Relaxed crystal structures

InGa3O6 (Cm), relaxed in r2SCAN+rVV10:
{"group": "Cm", "cell": {"a": 12.518, "b": 3.125, "c": 5.927, "beta": 103.1}, "sites": [["Ga", "2a", 0.0907, 0, 0.794], ["Ga", "2a", 0.9059, 0, 0.2019], ["In", "2a", 0.337, 0, 0.676], ["Ga", "2a", 0.6475, 0, 0.3026], ["O", "2a", 0.1515, 0, 0.1071], ["O", "2a", 0.8246, 0, 0.9055], ["O", "2a", 0.1592, 0, 0.5454], ["O", "2a", 0.8154, 0, 0.412], ["O", "2a", 0.4873, 0, 0.2527], ["O", "2a", 0.51, 0, 0.7491]]}

Ga2O3 (R3m), relaxed in r2SCAN+rVV10:
{"group": "R3m", "cell": {"a": 3.135, "c": 17.839}, "sites": [["Ga", "3a", 0, 0, 0.3726], ["Ga", "3a", 0, 0, 0.8728], ["O", "3a", 0, 0, -0.0134], ["O", "3a", 0, 0, 0.7612], ["O", "3a", 0, 0, 0.2081]]}

Ga2O3 (R3m), relaxed in r2SCAN+rVV10:
{"group": "R3m", "cell": {"a": 3.038, "c": 20.562}, "sites": [["Ga", "3a", 0, 0, 0.706], ["Ga", "3a", 0, 0, 0.52], ["O", "3a", 0, 0, 0.0013], ["O", "3a", 0, 0, 0.4319], ["O", "3a", 0, 0, 0.2146]]}
